Relaxed structures: Pm-3m SrTiO3(110) on F-43m GaN(110)

2 cells of SrTiO3(110) on 3 of GaN(110), with [1-10] along [1-1-2]; the film is strained by −0.2% and −0.2% in the plane and +0.2% along its normal. The learned potential PET-MAD placed the film on the substrate, for up to three pairs of terminations. DFT then relaxed up to 6 Å on each side of the interface, with the rest of the substrate held and the rest of the film rigid, and the same atoms of each slab alone.

The strained slab of Pm-3m SrTiO3(110) alone (42 O, 14 Sr and 14 Ti atoms), relaxed in r2SCAN+rVV10:
70
Lattice="3.1795 4.4965 0 -6.359 4.4965 0 0 0 32" pbc="T T F"
O -0.469 4.606 6.665
O -3.649 6.854 6.666
O 0.072 1.998 7.582
O -3.107 4.247 7.581
Ti -1.279 3.462 7.699
Sr 1.79 4.429 7.717
Ti -4.458 5.71 7.7
Sr -1.389 6.677 7.717
O -2.33 1.973 8.942
O -5.51 4.221 8.942
O -0.74 4.223 9.256
O -3.919 6.47 9.256
Sr 0.181 2.155 10.504
Sr -2.999 4.403 10.504
O 1.747 4.366 10.459
Ti 0.202 5.561 10.45
O -1.433 6.615 10.459
Ti -2.978 7.809 10.45
O -2.188 2.174 11.787
O -5.368 4.423 11.786
O -0.6 4.42 11.903
O -3.78 6.668 11.904
O 0.186 2.159 13.226
Ti -1.404 3.284 13.226
O -2.994 4.408 13.226
Sr 1.775 4.408 13.226
Ti -4.584 5.532 13.226
Sr -1.404 6.656 13.226
O -2.199 2.159 14.609
O -5.378 4.408 14.609
O -0.609 4.408 14.609
O -3.789 6.656 14.609
Sr 0.186 2.159 15.992
Sr -2.994 4.408 15.992
O 1.775 4.408 15.992
Ti 0.186 5.532 15.992
O -1.404 6.656 15.992
Ti -2.994 7.78 15.992
O -2.199 2.159 17.374
O -5.378 4.408 17.374
O -0.609 4.408 17.374
O -3.789 6.656 17.374
O 0.186 2.159 18.757
Ti -1.404 3.284 18.757
O -2.994 4.408 18.757
Sr 1.775 4.408 18.757
Ti -4.584 5.532 18.757
Sr -1.404 6.656 18.757
O -2.199 2.159 20.14
O -5.378 4.408 20.14
O -0.609 4.408 20.14
O -3.789 6.656 20.14
Sr 0.203 2.185 21.487
Sr -2.976 4.434 21.487
O 1.766 4.396 21.523
Ti 0.22 5.585 21.533
O -1.413 6.644 21.523
Ti -2.959 7.834 21.533
O -0.707 4.267 22.764
O -3.887 6.515 22.764
O -2.299 2.02 23.018
O -5.478 4.269 23.018
Ti -1.245 3.507 24.316
Sr 1.818 4.472 24.258
Ti -4.425 5.755 24.316
Sr -1.361 6.721 24.258
O 0.093 2.03 24.443
O -3.086 4.278 24.443
O -0.437 4.656 25.345
O -3.617 6.904 25.345
